Relaxed structures from a DFT study of Be on Ga's site at the As core of the 90° Shockley partial in GaAs (F-43m)

They can include metastable forms and reference structures, such as a clean host or a free molecule. Learned potentials proposed many of the starting structures, and made any amorphous part.

The defect in the dipole's cell (As288BeGa287, charge -1), relaxed in r2SCAN:
576
Lattice="19.6274 -19.6999 0.0151 21.968 19.6999 -0.0305 0 0 16.0337" pbc="T T T"
As 20.424 -16.825 0.012
Ga 22.715 -15.999 0.01
As 15.67 -13.54 0.018
As 22.62 -13.54 0.007
Ga 17.986 -12.718 0.013
As 10.987 -10.275 0.029
As 17.965 -10.254 0.009
Ga 20.283 -9.437 0.006
As 20.323 -6.977 0.006
As 27.201 -6.989 -0.001
Ga 22.64 -6.153 0.003
Ga 29.505 -6.197 0.018
Ga 8.599 -6.119 0.018
Ga 15.702 -6.143 0.001
As 8.503 -3.661 0.017
As 22.766 -3.692 0.001
As 29.564 -3.741 0.012
Ga 3.807 -2.865 0.014
Ga 18.191 -2.869 0
Ga 25.086 -2.86 -0.006
As 18.536 -0.424 0
Ga 1.098 0.417 0.023
As 21.144 2.871 -0.004
As 14.359 3 -0.01
Ga 23.477 3.707 -0.006
Ga 37.698 3.694 -0.004
Ga 16.642 3.75 -0.001
As 30.617 6.094 0.037
As 16.711 6.186 0.005
As 23.586 6.163 -0.002
Ga 32.972 6.923 0.048
Ga 19.005 6.992 -0.002
Ga 25.919 6.974 0.004
As 12.132 9.41 -0.014
As 19.023 9.439 0.002
As 25.951 9.436 -0.001
Ga 14.428 10.207 0.025
Ga 21.321 10.267 -0.006
Ga 28.279 10.258 0.013
As 21.279 12.722 -0.009
As 28.248 12.723 -0.006
Ga 16.686 13.468 -0.01
Ga 23.583 13.545 -0.012
As 23.47 16 -0.021
Ga 18.839 16.815 -0.019
As 3.442 -0.415 0.078
Ga 7.906 0.396 0.057
As 35.38 2.868 0.131
Ga 30.63 3.602 0.138
As 14.402 12.645 0.068
Ga 31.872 -3.003 0.215
Ga 13.889 0.617 0.269
As 32.426 -0.62 0.727
Ga 11.644 0.607 1.302
As 34.72 -0.614 1.742
Ga 12.18 -6.052 1.943
As 12.241 -3.569 1.851
Ga 24.33 0.428 1.932
As 10.97 2.93 1.894
Ga 8.701 7.009 1.944
As 16.967 -16.81 2.012
Ga 19.27 -15.987 2.016
As 19.165 -13.534 2.012
As 26.043 -13.508 1.988
Ga 14.419 -12.778 2.016
Ga 21.469 -12.717 2.009
As 14.46 -10.283 2.009
As 21.438 -10.261 2.007
As 28.304 -10.259 1.988
Ga 30.613 -9.508 2.001
Ga 9.827 -9.397 2.03
Ga 16.789 -9.444 2.014
Ga 23.739 -9.433 2.006
As 30.604 -7.081 2.007
As 16.838 -6.972 2.019
As 23.77 -6.98 2.005
As 9.831 -6.901 2.017
Ga 19.173 -6.156 2.012
Ga 26.075 -6.17 2.001
As 5.023 -3.67 2.026
As 19.306 -3.694 2.016
As 26.172 -3.712 1.997
Ga 35.101 -3.025 2.006
Ga 21.643 -2.858 2.001
Ga 28.477 -2.919 2.012
Ga 14.684 -2.81 1.978
As 28.814 -0.463 1.95
As 21.974 -0.41 1.984
Ga 17.502 0.411 2.031
Ga 39.26 0.441 1.972
As 4.234 2.871 1.999
As 17.718 2.869 2.004
As 24.642 2.874 1.987
Be 34.194 3.591 2.014
Ga 20.021 3.699 2.003
Ga 27.02 3.667 1.997
Ga 6.488 3.751 1.96
Ga 13.212 3.819 1.968
As 34.108 5.927 1.995
As 27.095 6.138 2.001
As 13.27 6.238 2.001
As 20.129 6.154 2.003
Ga 29.451 6.936 2.041
Ga 15.574 6.985 2.01
Ga 22.438 6.987 2.002
As 15.58 9.421 2.025
As 22.473 9.446 2.001
As 29.469 9.427 2.015
Ga 17.87 10.243 2.008
Ga 24.79 10.271 2.001
As 17.83 12.69 2.006
As 24.761 12.732 1.996
Ga 20.113 13.531 1.996
Ga 27.081 13.568 2.001
As 19.998 15.984 1.983
Ga 22.279 16.821 1.98
As 21.948 19.275 1.985
Ga 32.888 -6.297 2.115
Ga 7.345 -2.793 2.063
As 15.212 -0.399 2.06
Ga 4.644 0.422 2.065
As 31.845 2.798 2.145
As 32.851 -3.869 2.238
As 7.028 -0.339 2.202
Ga 31.054 0.467 2.446
As 11.755 -0.361 3.633
Ga 11.192 -2.751 3.912
As 38.053 -0.417 3.91
Ga 27.654 0.413 3.896
Ga 35.669 0.48 3.866
As 35.343 2.91 3.866
Ga 9.857 3.799 3.923
As 9.845 6.232 3.941
As 20.433 -16.823 4.016
Ga 22.724 -15.997 4.021
As 15.666 -13.552 4.008
As 22.615 -13.546 4.013
Ga 17.983 -12.726 4.012
Ga 24.906 -12.724 4.007
As 10.987 -10.284 4.02
As 17.967 -10.264 4.012
As 24.864 -10.276 4.007
Ga 27.159 -9.477 3.997
Ga 13.302 -9.395 3.999
Ga 20.285 -9.445 4.01
As 20.327 -6.985 4.01
As 27.159 -7.043 4.005
As 13.324 -6.903 3.982
Ga 29.467 -6.329 4.01
Ga 22.639 -6.154 4.006
Ga 15.679 -6.112 4.019
Ga 8.677 -6.004 4.027
As 29.462 -3.914 4
As 36.232 -3.765 4.029
As 22.762 -3.698 4.002
As 15.779 -3.644 4.029
As 8.7 -3.495 4.031
Ga 3.782 -2.877 4.019
Ga 25.077 -2.872 3.997
Ga 18.161 -2.849 4.017
As 3.438 -0.423 4.017
As 25.354 -0.42 3.972
Ga 1.119 0.422 3.994
Ga 14.054 0.395 4.046
Ga 20.875 0.421 4.022
As 28.167 2.831 4.02
As 14.285 2.87 3.956
As 21.158 2.872 4.003
As 7.572 2.997 3.989
Ga 16.581 3.683 4.001
Ga 23.491 3.703 3.995
Ga 37.692 3.682 3.969
As 16.681 6.139 4.012
As 23.599 6.165 4
Ga 32.975 6.91 3.96
Ga 12.135 7.017 4.002
Ga 18.981 6.962 4.006
Ga 25.933 6.986 4
As 12.128 9.444 4.009
As 19.011 9.414 4.007
As 25.973 9.457 4.001
Ga 14.437 10.197 4.038
Ga 21.309 10.253 4.005
Ga 28.307 10.298 4.008
As 21.27 12.708 3.999
As 28.308 12.784 3.999
Ga 16.686 13.487 4.018
Ga 23.572 13.534 3.996
As 23.452 15.988 3.986
Ga 18.842 16.834 3.978
As 18.526 -0.406 4.075
Ga 30.608 3.599 4.089
As 30.612 6.09 4.068
As 14.42 12.625 4.078
Ga 31.669 -3.027 4.239
Ga 8.068 0.607 4.288
As 31.157 -0.623 4.76
Ga 10.307 0.598 5.326
As 28.856 -0.617 5.758
As 34.781 -0.462 5.915
Ga 39.237 0.425 5.921
As 10.94 2.922 5.905
As 16.941 -16.822 6.002
Ga 19.254 -16 6.014
As 19.155 -13.543 6.019
As 26.042 -13.505 6.025
Ga 14.504 -12.71 6.011
Ga 21.462 -12.727 6.019
As 21.429 -10.269 6.017
As 28.308 -10.26 6.001
As 14.483 -10.238 6.003
Ga 30.609 -9.481 6.029
Ga 9.827 -9.406 6.021
Ga 16.812 -9.427 6.013
Ga 23.73 -9.445 6.01
As 30.604 -7.051 6.038
As 16.854 -6.966 6.009
As 23.755 -6.994 6.012
As 9.831 -6.909 6.026
Ga 19.186 -6.153 6.012
Ga 26.059 -6.201 6.01
Ga 12.176 -6.055 6.005
As 26.129 -3.755 6.01
As 4.998 -3.7 6.014
As 19.318 -3.697 6.008
As 12.229 -3.566 6.005
Ga 28.429 -3.021 5.984
Ga 21.654 -2.863 6.008
Ga 35.077 -2.925 6.011
Ga 7.306 -2.813 6.014
As 21.992 -0.416 6.017
Ga 24.311 0.44 5.996
As 4.231 2.876 6.013
As 17.697 2.865 6.011
As 24.629 2.884 6.007
Ga 13.23 3.712 5.97
Ga 20.015 3.687 6.004
Ga 26.99 3.697 5.995
Ga 34.262 3.675 5.977
Ga 6.495 3.754 6.018
As 20.125 6.147 6.009
As 34.154 6.144 6.001
As 13.256 6.162 5.99
As 27.085 6.159 6.012
Ga 8.707 7.001 5.962
Ga 15.554 6.959 6.017
Ga 22.437 6.976 6.004
Ga 29.435 6.965 6.039
As 15.574 9.401 6.038
As 22.47 9.435 6.006
As 29.462 9.445 6.021
Ga 17.868 10.223 6.012
Ga 24.787 10.256 6.004
As 17.837 12.669 6.01
As 24.751 12.716 5.999
Ga 20.114 13.534 6.001
Ga 27.068 13.545 5.997
As 20 15.992 5.985
Ga 22.283 16.829 5.989
As 21.966 19.287 5.964
Ga 32.898 -6.282 6.091
Ga 14.64 -2.782 6.056
As 6.747 -0.403 6.094
Ga 4.466 0.412 6.055
Ga 17.326 0.419 6.071
As 31.919 2.831 6.142
As 32.867 -3.848 6.169
As 14.932 -0.331 6.197
Ga 32.553 0.451 6.455
As 10.197 -0.388 7.636
Ga 10.814 -2.776 7.912
As 25.511 -0.419 7.938
Ga 27.907 0.421 7.895
Ga 35.927 0.399 7.879
Ga 9.871 3.769 7.925
As 20.422 -16.825 8.022
Ga 22.715 -15.999 8.025
As 15.677 -13.533 8.024
As 22.62 -13.541 8.023
Ga 17.997 -12.713 8.027
Ga 24.902 -12.682 8.016
As 10.984 -10.257 8.037
As 17.968 -10.251 8.024
As 24.877 -10.237 8.016
Ga 13.316 -9.419 8.012
Ga 20.286 -9.436 8.022
Ga 27.181 -9.438 8.005
As 20.324 -6.976 8.022
As 27.201 -6.989 8.016
As 13.355 -6.944 7.99
Ga 22.641 -6.152 8.019
Ga 29.505 -6.198 8.035
Ga 8.6 -6.121 8.032
Ga 15.703 -6.141 8.016
As 36.223 -3.788 8
As 8.503 -3.663 8.033
As 15.832 -3.684 8.011
As 22.766 -3.691 8.017
As 29.563 -3.74 8.028
Ga 3.808 -2.866 8.031
Ga 18.191 -2.868 8.017
Ga 25.085 -2.861 8.009
As 18.536 -0.423 8.017
As 38.223 -0.434 7.964
Ga 1.099 0.416 8.036
Ga 20.857 0.422 8
As 35.441 2.831 8.003
As 7.627 2.878 7.999
As 21.146 2.872 8.012
As 28.194 2.859 7.981
As 14.36 3 8.007
Ga 23.479 3.707 8.009
Ga 37.753 3.707 8
Ga 16.642 3.751 8.016
As 30.608 6.104 8.046
As 9.839 6.204 7.961
As 16.711 6.186 8.022
As 23.587 6.163 8.014
Ga 32.949 6.95 8.007
Ga 12.137 6.979 7.992
Ga 19.005 6.992 8.015
Ga 25.919 6.974 8.017
As 12.132 9.411 8.003
As 19.024 9.439 8.019
As 25.951 9.436 8.015
Ga 14.428 10.208 8.042
Ga 21.321 10.266 8.01
Ga 28.28 10.257 8.025
As 21.279 12.721 8.006
As 28.249 12.723 8.01
Ga 16.685 13.471 8.006
Ga 23.583 13.544 8.004
As 23.47 15.999 7.994
Ga 18.845 16.804 7.995
As 3.442 -0.416 8.094
Ga 7.906 0.396 8.074
Ga 30.603 3.617 8.094
As 14.402 12.647 8.083
Ga 31.874 -3.009 8.231
Ga 13.889 0.617 8.286
As 32.431 -0.621 8.738
Ga 11.644 0.607 9.318
As 34.723 -0.61 9.758
As 12.241 -3.568 9.868
Ga 24.332 0.428 9.949
As 10.97 2.93 9.911
As 16.978 -16.815 10.028
Ga 19.282 -15.987 10.032
As 19.167 -13.534 10.029
As 26.043 -13.508 10.005
Ga 14.474 -12.748 10.033
Ga 21.472 -12.717 10.026
As 14.467 -10.263 10.026
As 21.438 -10.261 10.024
As 28.305 -10.259 10.005
Ga 30.614 -9.508 10.017
Ga 9.824 -9.394 10.047
Ga 16.8 -9.435 10.031
Ga 23.739 -9.434 10.023
As 30.605 -7.08 10.024
As 16.84 -6.965 10.035
As 23.769 -6.981 10.022
As 9.831 -6.9 10.033
Ga 19.177 -6.153 10.028
Ga 26.074 -6.173 10.017
Ga 12.18 -6.052 9.96
As 5.024 -3.671 10.043
As 19.307 -3.692 10.033
As 26.168 -3.716 10.014
Ga 35.105 -3.028 10.024
Ga 21.644 -2.857 10.018
Ga 28.472 -2.929 10.029
Ga 14.685 -2.809 9.995
As 28.794 -0.472 9.966
As 21.976 -0.409 10.001
Ga 17.502 0.411 10.048
Ga 39.267 0.433 9.988
As 4.232 2.871 10.015
As 17.719 2.869 10.021
As 24.643 2.874 10.004
Ga 34.165 3.572 10.024
Ga 20.023 3.699 10.02
Ga 27.019 3.669 10.014
Ga 6.487 3.751 9.977
Ga 13.212 3.819 9.985
As 27.094 6.139 10.017
As 34.103 6.073 10.012
As 13.27 6.238 10.018
As 20.131 6.154 10.019
Ga 8.701 7.009 9.961
Ga 15.574 6.985 10.026
Ga 22.44 6.987 10.019
As 15.58 9.421 10.042
As 22.474 9.446 10.018
As 29.467 9.429 10.032
Ga 17.87 10.244 10.024
Ga 24.791 10.27 10.018
As 17.829 12.692 10.023
As 24.761 12.732 10.012
Ga 20.115 13.527 10.012
Ga 27.082 13.567 10.018
As 20.001 15.979 10
Ga 22.281 16.818 9.997
As 21.954 19.273 10.002
Ga 32.89 -6.298 10.131
Ga 7.345 -2.794 10.081
As 15.212 -0.399 10.076
Ga 4.643 0.422 10.082
Ga 29.446 6.94 10.059
As 7.028 -0.34 10.219
As 31.713 2.774 10.157
As 32.854 -3.868 10.255
Ga 31.04 0.4 10.472
As 11.755 -0.362 11.649
Ga 11.192 -2.752 11.93
As 38.072 -0.427 11.931
Ga 27.651 0.409 11.922
Ga 35.69 0.423 11.901
Ga 9.856 3.799 11.94
As 20.431 -16.824 12.038
Ga 22.724 -15.998 12.039
As 15.674 -13.545 12.034
As 22.615 -13.546 12.032
Ga 17.995 -12.722 12.032
Ga 24.906 -12.724 12.024
As 10.985 -10.268 12.046
As 17.97 -10.261 12.03
As 24.864 -10.277 12.025
Ga 27.159 -9.478 12.014
Ga 13.307 -9.391 12.025
Ga 20.288 -9.443 12.028
As 20.327 -6.984 12.027
As 27.158 -7.044 12.022
As 13.324 -6.9 12
Ga 29.467 -6.331 12.028
Ga 22.64 -6.154 12.024
Ga 15.681 -6.11 12.038
Ga 8.677 -6.007 12.046
As 29.461 -3.916 12.018
As 22.762 -3.698 12.02
As 15.779 -3.643 12.047
As 8.7 -3.496 12.048
Ga 3.782 -2.878 12.036
Ga 25.076 -2.873 12.015
Ga 18.162 -2.849 12.034
As 3.438 -0.423 12.035
As 25.351 -0.42 11.99
Ga 1.119 0.421 12.014
Ga 20.875 0.421 12.039
As 28.158 2.83 12.043
As 14.285 2.869 11.973
As 21.159 2.873 12.02
As 35.412 2.861 12.027
As 7.572 2.996 12.005
Ga 16.581 3.683 12.018
Ga 23.494 3.703 12.014
Ga 37.75 3.695 11.998
As 16.682 6.139 12.028
As 9.845 6.232 11.958
As 23.601 6.165 12.018
Ga 32.951 6.935 12.035
Ga 12.135 7.017 12.019
Ga 18.982 6.962 12.022
Ga 25.934 6.985 12.021
As 12.128 9.444 12.026
As 19.011 9.415 12.023
As 25.974 9.456 12.019
Ga 21.309 10.252 12.022
Ga 28.308 10.297 12.03
As 21.27 12.708 12.017
As 28.308 12.783 12.017
Ga 16.686 13.488 12.036
Ga 23.572 13.533 12.014
As 23.452 15.987 12.004
Ga 18.848 16.823 11.997
As 36.232 -3.762 12.051
As 18.526 -0.405 12.092
Ga 14.054 0.395 12.063
As 30.602 6.095 12.093
Ga 14.437 10.196 12.054
As 14.421 12.625 12.095
Ga 30.587 3.607 12.163
Ga 31.67 -3.037 12.26
Ga 8.068 0.606 12.305
As 31.159 -0.634 12.79
Ga 10.307 0.598 13.343
As 28.855 -0.618 13.782
As 10.939 2.922 13.921
As 16.943 -16.822 14.045
Ga 19.255 -16 14.041
As 19.155 -13.543 14.041
As 26.042 -13.505 14.042
Ga 14.505 -12.71 14.044
Ga 21.462 -12.727 14.038
As 21.428 -10.269 14.035
As 28.308 -10.26 14.018
As 14.484 -10.238 14.025
Ga 30.609 -9.481 14.046
Ga 16.813 -9.427 14.034
Ga 23.729 -9.445 14.027
As 16.854 -6.966 14.027
As 23.755 -6.995 14.03
As 9.831 -6.91 14.048
Ga 19.186 -6.153 14.03
Ga 26.059 -6.202 14.028
Ga 12.176 -6.056 14.026
As 26.129 -3.755 14.028
As 4.998 -3.7 14.032
As 19.318 -3.697 14.026
As 12.229 -3.566 14.022
Ga 28.428 -3.022 14.003
Ga 21.653 -2.863 14.026
Ga 35.079 -2.926 14.04
Ga 7.306 -2.813 14.031
As 34.787 -0.463 13.956
As 21.991 -0.416 14.035
Ga 24.31 0.44 14.016
Ga 39.237 0.425 13.952
As 4.23 2.876 14.031
As 17.697 2.865 14.028
As 24.629 2.884 14.027
Ga 13.23 3.712 13.986
Ga 20.015 3.687 14.021
Ga 26.992 3.696 14.027
Ga 6.495 3.753 14.035
As 20.124 6.147 14.025
As 34.155 6.143 14.039
As 13.256 6.162 14.007
As 27.086 6.158 14.033
Ga 8.707 7.001 13.979
Ga 15.554 6.959 14.034
Ga 22.437 6.976 14.022
As 22.47 9.435 14.023
As 29.463 9.443 14.042
Ga 17.868 10.223 14.028
Ga 24.787 10.256 14.022
As 17.837 12.668 14.026
As 24.751 12.716 14.016
Ga 20.114 13.534 14.02
Ga 27.068 13.545 14.015
As 20 15.992 14.009
Ga 22.283 16.829 14.007
As 21.966 19.287 13.984
Ga 9.827 -9.407 14.057
As 30.604 -7.051 14.055
Ga 32.899 -6.283 14.109
Ga 14.64 -2.782 14.073
As 6.747 -0.403 14.111
Ga 4.466 0.412 14.073
Ga 17.326 0.419 14.088
Ga 34.264 3.676 14.113
Ga 29.436 6.963 14.078
As 15.574 9.401 14.055
As 32.869 -3.85 14.19
As 14.932 -0.331 14.214
As 31.918 2.831 14.183
Ga 32.556 0.451 14.483
As 10.198 -0.388 15.653
Ga 10.814 -2.776 15.929
Ga 27.906 0.425 15.923
Ga 35.912 0.459 15.917
Ga 9.871 3.769 15.941
Ga 24.902 -12.681 16.033
As 24.877 -10.237 16.033
Ga 13.312 -9.424 16.038
Ga 27.18 -9.437 16.022
As 13.355 -6.947 16.008
As 36.224 -3.793 16.022
As 15.832 -3.685 16.029
As 25.511 -0.419 15.956
As 38.203 -0.424 15.986
Ga 20.856 0.422 16.018
As 7.628 2.878 16.015
As 28.208 2.86 16.006
As 9.839 6.203 15.978
Ga 12.137 6.979 16.009
